Relaxed structures: Fm-3m SrF2(111) on R-3m KDyS2(0001)

2 cells of SrF2(111) on 2 of KDyS2(0001), with [10-1] along [11-20]; the film is strained by −1.6% and −1.6% in the plane and +1.5% along its normal. The learned potential PET-MAD placed the film on the substrate, for up to three pairs of terminations. DFT then relaxed up to 6 Å on each side of the interface, with the rest of the substrate held and the rest of the film rigid, and the same atoms of each slab alone.

The interface (6 Dy, 24 F, 6 K, 12 S and 12 Sr atoms), relaxed in r2SCAN+rVV10:
60
Lattice="-2.0092 3.48 0 -6.0276 -3.48 0 0 0 56" pbc="T T F"
K -4.044 -0.016 7.231
S -6.024 -1.156 9.109
S -2.017 -1.163 9.072
Dy -4.04 -2.331 10.599
Dy -1.995 1.166 10.553
S -4.004 0.01 12.069
S -0.016 -0.008 12.07
K -6.028 -1.16 14.201
K -2.009 -1.16 14.201
S -4.018 -2.32 16.356
S -2.009 1.16 16.356
Dy -4.018 0 17.838
Dy 0 0 17.838
S -6.028 -1.16 19.321
S -2.009 -1.16 19.321
K -4.018 -2.32 21.476
K -2.009 1.16 21.476
S -4.016 -0.006 23.643
S -2.008 3.473 23.622
Dy -6.049 -1.181 25.117
Dy -3.994 2.326 25.12
S -6.044 1.14 26.577
S -1.989 1.163 26.627
K -4.04 -0.026 28.362
F -3.995 2.302 30.052
F -5.813 -1.068 30.211
Sr -1.845 1.222 30.803
Sr -5.92 1.191 31.073
F -7.954 0.014 31.776
F -3.837 0.072 31.824
F -1.86 1.211 33.406
F -5.901 1.198 33.484
Sr -7.918 0.034 34.302
Sr -3.864 0.054 34.319
F -5.891 -1.116 35.164
F -3.881 2.364 35.164
F -7.902 0.045 36.822
F -3.884 0.045 36.822
Sr -5.892 -1.116 37.686
Sr -3.883 2.364 37.686
F -5.891 1.204 38.549
F -1.872 1.204 38.549
F -5.893 -1.115 40.206
F -3.884 2.365 40.206
Sr -5.892 1.204 41.07
Sr -1.874 1.204 41.07
F -7.9 0.044 41.933
F -3.881 0.044 41.933
F -5.893 1.205 43.591
F -1.874 1.205 43.591
Sr -7.899 0.048 44.457
Sr -3.88 0.048 44.457
F -5.892 -1.117 45.326
F -3.883 2.363 45.326
F -7.899 0.042 46.953
F -3.88 0.042 46.953
Sr -5.887 -1.119 47.826
Sr -3.878 2.361 47.826
F -5.89 1.2 48.682
F -1.871 1.2 48.682

The strained slab of Fm-3m SrF2(111) alone (24 F and 12 Sr atoms), relaxed in r2SCAN+rVV10:
36
Lattice="-2.0092 3.48 0 -6.0276 -3.48 0 0 0 32" pbc="T T F"
F -5.888 -1.136 6.696
F -3.879 2.344 6.696
Sr -5.89 1.185 7.552
Sr -1.871 1.185 7.552
F -7.899 0.025 8.426
F -3.88 0.025 8.426
F -5.89 1.186 10.05
F -1.871 1.186 10.05
Sr -7.9 0.026 10.92
Sr -3.882 0.026 10.92
F -5.891 -1.133 11.787
F -3.882 2.347 11.787
F -7.902 0.028 13.444
F -3.884 0.028 13.444
Sr -5.892 -1.132 14.308
Sr -3.883 2.348 14.308
F -5.891 1.187 15.171
F -1.872 1.187 15.171
F -5.893 -1.132 16.829
F -3.884 2.348 16.829
Sr -5.892 1.188 17.693
Sr -1.874 1.188 17.693
F -7.9 0.027 18.556
F -3.882 0.027 18.556
F -5.893 1.188 20.213
F -1.875 1.188 20.213
Sr -7.899 0.032 21.079
Sr -3.881 0.032 21.079
F -5.893 -1.134 21.949
F -3.883 2.346 21.949
F -7.899 0.025 23.576
F -3.881 0.025 23.576
Sr -5.887 -1.135 24.449
Sr -3.878 2.345 24.449
F -5.89 1.183 25.304
F -1.871 1.183 25.304
